Relaxed crystal structures

RbCr(C2O4)2·2H2O (C2/m), relaxed in r2SCAN:
{"group": "C2/m", "cell": {"a": 6.638, "b": 7.222, "c": 10.214, "beta": 91.58}, "sites": [["Rb", "2a", 0, 0, 0], ["Cr", "2d", 0, 0.5, 0.5], ["H", "8j", 0.1519, 0.1123, 0.4029], ["C", "8j", 0.1288, 0.3923, 0.2543], ["O", "4i", 0.2108, 0, 0.4442], ["O", "8j", 0.0641, 0.3208, 0.3625], ["O", "8j", 0.1879, 0.3046, 0.1613]]}

Cu(HCO2)2 (P21/c), relaxed in r2SCAN:
{"group": "P2_1/a", "cell": {"a": 8.199, "b": 7.917, "c": 3.581, "beta": 121.09}, "sites": [["Cu", "2a", 0, 0, 0], ["O", "4e", 0.8264, 0.089, 0.1723], ["O", "4e", 0.1258, 0.2188, 0.1372], ["C", "4e", 0.2598, 0.2626, 0.0839], ["H", "4e", 0.3217, 0.1705, 0.9654]]}

V2(BO3)(CO3) (R32), relaxed in r2SCAN:
{"group": "R32", "cell": {"a": 4.661, "c": 14.896}, "sites": [["V", "6c", 0, 0, 0.2553], ["B", "3a", 0, 0, 0], ["C", "3b", 0, 0, 0.5], ["O", "9d", 0.2946, 0, 0], ["O", "9e", 0.7237, 0, 0.5]]}

V2(BO3)(CO3) (P2/c), relaxed in r2SCAN:
{"group": "P2/c", "cell": {"a": 5.509, "b": 4.516, "c": 7.944, "beta": 104.52}, "sites": [["V", "2a", 0, 0, 0], ["V", "2b", 0.5, 0.5, 0], ["B", "2e", 0, 0.4828, 0.25], ["C", "2f", 0.5, -0.0539, 0.25], ["O", "2e", 0, 0.18, 0.25], ["O", "4g", 0.1198, 0.6309, 0.3987], ["O", "2f", 0.5, 0.6603, 0.25], ["O", "4g", 0.6112, 0.083, 0.387]]}

V2(BO3)(CO3) (P2/c), relaxed in r2SCAN:
{"group": "P2/c", "cell": {"a": 5.611, "b": 4.658, "c": 7.305, "beta": 103.81}, "sites": [["V", "2a", 0, 0, 0], ["V", "2b", 0.5, 0.5, 0], ["B", "2e", 0, 0.504, 0.25], ["C", "2f", 0.5, 0.999, 0.25], ["O", "2e", 0, 0.2086, 0.25], ["O", "4g", 0.1461, 0.6528, 0.3992], ["O", "2f", 0.5, 0.2737, 0.25], ["O", "4g", 0.6376, 0.8604, 0.3875]]}

MgV3(BO3)2(CO3)2 (P-1), relaxed in r2SCAN:
{"group": "P-1", "cell": {"a": 5.612, "b": 4.634, "c": 7.277, "alpha": 89.85, "beta": 103.75, "gamma": 90.08}, "sites": [["V", "1a", 0, 0, 0], ["V", "1b", 0, 0, 0.5], ["V", "1e", 0.5, 0.5, 0], ["Mg", "1h", 0.5, 0.5, 0.5], ["B", "2i", -0.0018, 0.5051, 0.2514], ["C", "2i", 0.5017, 0.9994, 0.2511], ["O", "2i", -0.0009, 0.2065, 0.2529], ["O", "2i", 0.143, 0.6555, 0.3985], ["O", "2i", 0.8512, 0.6493, 0.099], ["O", "2i", 0.5, 0.2746, 0.252], ["O", "2i", 0.6408, 0.8573, 0.3866], ["O", "2i", 0.363, 0.8601, 0.113]]}

NaV3(BO3)2(CO3)2 (P-1), relaxed in r2SCAN:
{"group": "P-1", "cell": {"a": 5.692, "b": 4.655, "c": 7.356, "alpha": 90.44, "beta": 104.04, "gamma": 91.44}, "sites": [["V", "1a", 0, 0, 0], ["V", "1b", 0, 0, 0.5], ["V", "1e", 0.5, 0.5, 0], ["Na", "1h", 0.5, 0.5, 0.5], ["B", "2i", -0.0107, 0.5073, 0.247], ["C", "2i", 0.5081, 1.0049, 0.2386], ["O", "2i", 0.005, 0.2098, 0.2458], ["O", "2i", 0.1131, 0.6686, 0.3939], ["O", "2i", 0.8457, 0.6455, 0.0913], ["O", "2i", 0.511, 0.2789, 0.2275], ["O", "2i", 0.6476, 0.8783, 0.3704], ["O", "2i", 0.3547, 0.8532, 0.1088]]}

LiV3(BO3)2(CO3)2 (P-1), relaxed in r2SCAN:
{"group": "P-1", "cell": {"a": 5.599, "b": 4.608, "c": 7.207, "alpha": 90.31, "beta": 103.55, "gamma": 90.78}, "sites": [["V", "1a", 0, 0, 0], ["V", "1b", 0, 0, 0.5], ["V", "1e", 0.5, 0.5, 0], ["Li", "1h", 0.5, 0.5, 0.5], ["B", "2i", 0.9942, 0.5052, 0.2509], ["C", "2i", 0.5047, 0.002, 0.2483], ["O", "2i", 0.0003, 0.2038, 0.247], ["O", "2i", 0.1299, 0.6616, 0.3975], ["O", "2i", 0.845, 0.645, 0.0945], ["O", "2i", 0.5058, 0.2787, 0.2415], ["O", "2i", 0.6416, 0.8635, 0.381], ["O", "2i", 0.3559, 0.8551, 0.1095]]}
